Relaxed crystal structures

TaO2Br (Cmcm), relaxed in r2SCAN:
{"group": "Cmcm", "cell": {"a": 3.85, "b": 21.201, "c": 3.854}, "sites": [["Ta", "4c", 0, 0.0635, 0.25], ["O", "4c", 0, 0.9605, 0.25], ["O", "4c", 0, 0.5612, 0.25], ["Br", "4c", 0, 0.1785, 0.25]]}

TaO2Br (P4/mmm), relaxed in r2SCAN:
{"group": "P4/mmm", "cell": {"a": 9.373, "c": 3.812}, "sites": [["Ta", "4l", 0.2849, 0, 0], ["O", "4j", 0.1524, 0.1524, 0], ["O", "4m", 0.3103, 0, 0.5], ["Br", "4n", 0.195, 0.5, 0]]}

TaO2Br (P6/mmm), relaxed in r2SCAN:
{"group": "P6/mmm", "cell": {"a": 14.147, "c": 3.805}, "sites": [["Ta", "6l", 0.4192, 0.8384, 0], ["O", "6l", 0.2688, 0.5376, 0], ["O", "6m", 0.4298, 0.8596, 0.5], ["Br", "6j", 0.368, 0, 0]]}

TaO2Br (Im-3), relaxed in r2SCAN:
{"group": "Im-3", "cell": {"a": 10.087}, "sites": [["Ta", "12e", 0.1916, 0, 0.5], ["O", "24g", 0, 0.3621, 0.3146], ["Br", "12d", 0.3004, 0, 0]]}

TaOBr3 (P42/mnm), relaxed in r2SCAN:
{"group": "P4_2/mnm", "cell": {"a": 12.04, "c": 3.819}, "sites": [["Ta", "4f", 0.1212, 0.1212, 0], ["O", "4g", 0.6098, 0.3902, 0], ["Br", "4g", 0.1031, 0.8969, 0], ["Br", "8i", 0.3225, 0.103, 0]]}

TaOBr3 (P42/m), relaxed in r2SCAN:
{"group": "P4_2/m", "cell": {"a": 13.059, "c": 3.819}, "sites": [["Ta", "4j", 0.1464, 0.5609, 0], ["O", "4j", 0.1328, 0.5552, 0.5], ["Br", "4j", 0.9485, 0.6235, 0], ["Br", "4j", 0.2002, 0.7392, 0], ["Br", "4j", 0.3109, 0.4736, 0]]}

TaOBr3 (P21/m), relaxed in r2SCAN:
{"group": "P2_1/m", "cell": {"a": 12.913, "b": 3.819, "c": 14.019, "beta": 97.8}, "sites": [["Ta", "2e", 0.2873, 0.25, 0.8539], ["Ta", "2e", 0.9742, 0.25, 0.7414], ["O", "2e", 0.2729, 0.75, 0.8488], ["O", "2e", 0.9889, 0.75, 0.7467], ["Br", "2e", 0.097, 0.25, 0.9145], ["Br", "2e", 0.1648, 0.25, 0.681], ["Br", "2e", 0.369, 0.25, 0.0207], ["Br", "2e", 0.8938, 0.25, 0.5742], ["Br", "2e", 0.4407, 0.25, 0.7703], ["Br", "2e", 0.821, 0.25, 0.825]]}

TaOBr3 (P21/m), relaxed in PBEsol:
{"group": "P2_1/m", "cell": {"a": 12.835, "b": 3.819, "c": 13.873, "beta": 97.96}, "sites": [["Ta", "2e", 0.2879, 0.25, 0.8545], ["Ta", "2e", 0.9752, 0.25, 0.742], ["O", "2e", 0.274, 0.75, 0.8496], ["O", "2e", 0.9893, 0.75, 0.7471], ["Br", "2e", 0.0985, 0.25, 0.9154], ["Br", "2e", 0.1649, 0.25, 0.6812], ["Br", "2e", 0.3704, 0.25, 0.0227], ["Br", "2e", 0.8946, 0.25, 0.5732], ["Br", "2e", 0.4407, 0.25, 0.7691], ["Br", "2e", 0.8227, 0.25, 0.8276]]}

TaOBr3 (C2/m), relaxed in r2SCAN:
{"group": "I2/m", "cell": {"a": 13.061, "b": 3.82, "c": 12.035, "beta": 112.51}, "sites": [["Ta", "4i", 0.1213, 0, 0.9295], ["O", "4i", 0.11, 0.5, 0.9358], ["Br", "4i", 0.1024, 0, 0.1459], ["Br", "4i", 0.322, 0, 0.0335], ["Br", "4i", 0.1043, 0, 0.721]]}

TaOBr3 (I4/mmm), relaxed in r2SCAN:
{"group": "I4/mmm", "cell": {"a": 9.41, "c": 15.819}, "sites": [["Ta", "8i", 0.2817, 0, 0], ["O", "8h", 0.1536, 0.1536, 0], ["Br", "8j", 0.1889, 0.5, 0], ["Br", "16n", 0, 0.2952, 0.156]]}
